Ni6AlSe2 (I4mm)

Ni6AlSe2 was modelled from Ni6AlTe2 (I4mm; itself a constructed crystal) by replacing Te by Se.

We optimised the atoms and lattice with plane-wave r2SCAN in VASP, keeping the symmetry. We then ran the hybrid HSE06 (VASP) on the result. For comparison we relaxed it with the machine-learned potential PET-OMat-S.

Computing times, on virtual CPUs of a shared Intel Xeon server
Method | k-points | One run
r2SCAN (VASP) | 8×8×8 | not given
MS1 (VASP) | 8×8×8 | not given
revTPSS (VASP) | 8×8×8 | not given
HSE06 (VASP) | 8×8×8 | not given
PET-OMat-S | n/a | under 1 s on 1 CPU
PBEsol+DMFT (w2dynamics) | 10×10×10 | 14 min on 16 CPUs
One run is the wall time to compute the 9-atom cell from scratch, at fixed geometry with those k-points, plus any analysis of its bands, orbitals and charges, which differs between methods. HSE06 (VASP) takes its exact exchange from every second k-point along each axis. DMFT's k-points and times are for primitive cells, which can have fewer atoms, and one run covers its bands and all the iterations of its loop.

The properties listed below are for a state with no moment on Ni. HSE06 tends to make a metal's bands too wide and its moments too large, so a GGA is often nearer to measurement. The density of states is a broadened average over interpolated bands, and can be 20% or more from the value at the Fermi level itself. A review of the runs doubts the density of states, as the average over energy may be far from the value at the Fermi level itself, and can even change the other way.

The crystal is tetragonal (I4mm). Its primitive cell in extended XYZ format, in Å:
9
Lattice="0 2.5222 -2.5222 0 2.5222 2.5222 9.2138 0 -2.5222" pbc="T T T"
Al 9.197 2.522 -2.522
Ni 9.181 2.522 0
Ni 3.699 2.522 0
Ni 7.434 3.783 -1.261
Ni 7.434 1.261 -1.261
Ni 1.725 3.783 -1.261
Ni 1.725 1.261 -1.261
Se 5.98 2.522 0
Se 3.332 2.522 -2.522

Property | r2SCAN | HSE06 | PET-OMat-S
Formation energy (eV/atom) | −0.352 | n/a | −0.330
Volume per atom (Å³) | 13.03 | n/a | 13.26
Bulk modulus (GPa) | n/a | n/a | 129
Density of states at E_F (states/eV per atom) | 0.61 | 0.27 | n/a

It has no band gap in r2SCAN, and the states at the Fermi level are mainly Ni d. It has none in HSE06 either. Dynamical mean-field theory (PBEsol+DMFT in w2dynamics; U = 8.5 eV and J = 0.93 eV on Ni d; a static U of 3 eV on Se p) describes the paramagnet at 600 K. Such results depend on U and J, and some true Mott insulators stay metals. The paramagnet is a Fermi liquid. It has a mass enhancement of 1.6 and no large unscreened d moment.

At 0 K, PET-OMat-S finds no imaginary vibration in a supercell of 36 atoms.